Relaxed surfaces of TiPd2 (I4/mmm)

Miller indices refer to the conventional cell with roughly a = 3.3 Å, c = 8.8 Å. A slab's termination, or an adsorbate's site, needn't be the most stable one. Unless it was free, the lattice is the bulk crystal's, which may come from another functional.

A (001) slab (8 Pd and 4 Ti atoms), relaxed in r2SCAN:
12
Lattice="3.2439 0 0 0 3.2439 0 0 0 30.4486" pbc="T T F"
Pd 0 0 7.36
Ti 1.622 1.622 8.789
Pd 0 0 10.111
Pd 1.622 1.622 11.691
Ti 0 0 13.066
Pd 1.622 1.622 14.419
Pd 0 0 16.03
Ti 1.622 1.622 17.383
Pd 0 0 18.757
Pd 1.622 1.622 20.338
Ti 0 0 21.66
Pd 1.622 1.622 23.088

A (110) slab (14 Pd and 7 Ti atoms), relaxed in r2SCAN:
21
Lattice="4.5876 0 0 -2.2938 4.3406 0 0 0 28.4627" pbc="T T F"
Ti 0 0 7.435
Pd 2.294 1.351 7.419
Pd 0 2.99 7.419
Ti 2.294 0 9.646
Pd 0 1.355 9.623
Pd 2.294 2.986 9.623
Ti 0 0 11.945
Pd 2.294 1.366 11.93
Pd 0 2.974 11.93
Ti 2.294 0 14.231
Pd 0 1.366 14.231
Pd 2.294 2.975 14.231
Ti 0 0 16.518
Pd 2.294 1.366 16.532
Pd 0 2.974 16.532
Ti 2.294 0 18.817
Pd 0 1.355 18.84
Pd 2.294 2.986 18.84
Ti 0 0 21.027
Pd 2.294 1.351 21.044
Pd 0 2.99 21.044

A (112) slab (16 Pd and 8 Ti atoms), relaxed in r2SCAN:
24
Lattice="4.5876 0 0 0 4.9094 0 0 0 30.1702" pbc="T T F"
Pd 0 2.645 7.569
Ti 2.294 4.018 8.059
Pd 0 0.166 8.762
Pd 2.294 1.678 9.167
Ti 0 2.779 10.074
Pd 2.294 4.088 10.548
Pd 0 0.471 11.51
Ti 2.294 1.753 11.98
Pd 0 2.883 12.781
Pd 2.294 4.393 13.324
Ti 0 0.608 14.125
Pd 2.294 1.895 14.603
Pd 0 3.187 15.567
Ti 2.294 4.475 16.045
Pd 0 0.69 16.847
Pd 2.294 2.2 17.39
Ti 0 3.33 18.19
Pd 2.294 4.612 18.66
Pd 0 0.995 19.622
Ti 2.294 2.304 20.096
Pd 0 3.405 21.003
Pd 2.294 0.007 21.408
Ti 0 1.065 22.112
Pd 2.294 2.438 22.601

A (103) slab (14 Pd and 7 Ti atoms), relaxed in r2SCAN:
21
Lattice="3.2439 0 0 -1.6219 6.5205 0 0 0 27.781" pbc="T T F"
Pd 0 3.75 7.309
Pd 1.622 6.114 7.522
Ti 1.622 1.784 7.585
Pd 0 1.485 9.541
Pd 1.622 3.764 9.566
Ti 0 5.848 9.619
Ti 0 3.371 11.717
Pd 1.622 5.485 11.681
Pd 1.622 1.24 11.786
Pd 1.622 3.057 13.811
Ti 0 0.937 13.89
Pd 0 5.338 13.97
Pd 1.622 0.635 15.995
Pd 0 2.91 16.1
Ti 1.622 5.024 16.064
Pd 0 0.39 18.24
Ti 1.622 2.547 18.162
Pd 0 4.631 18.214
Ti 1.622 0.091 20.196
Pd 0 2.282 20.259
Pd 1.622 4.646 20.472
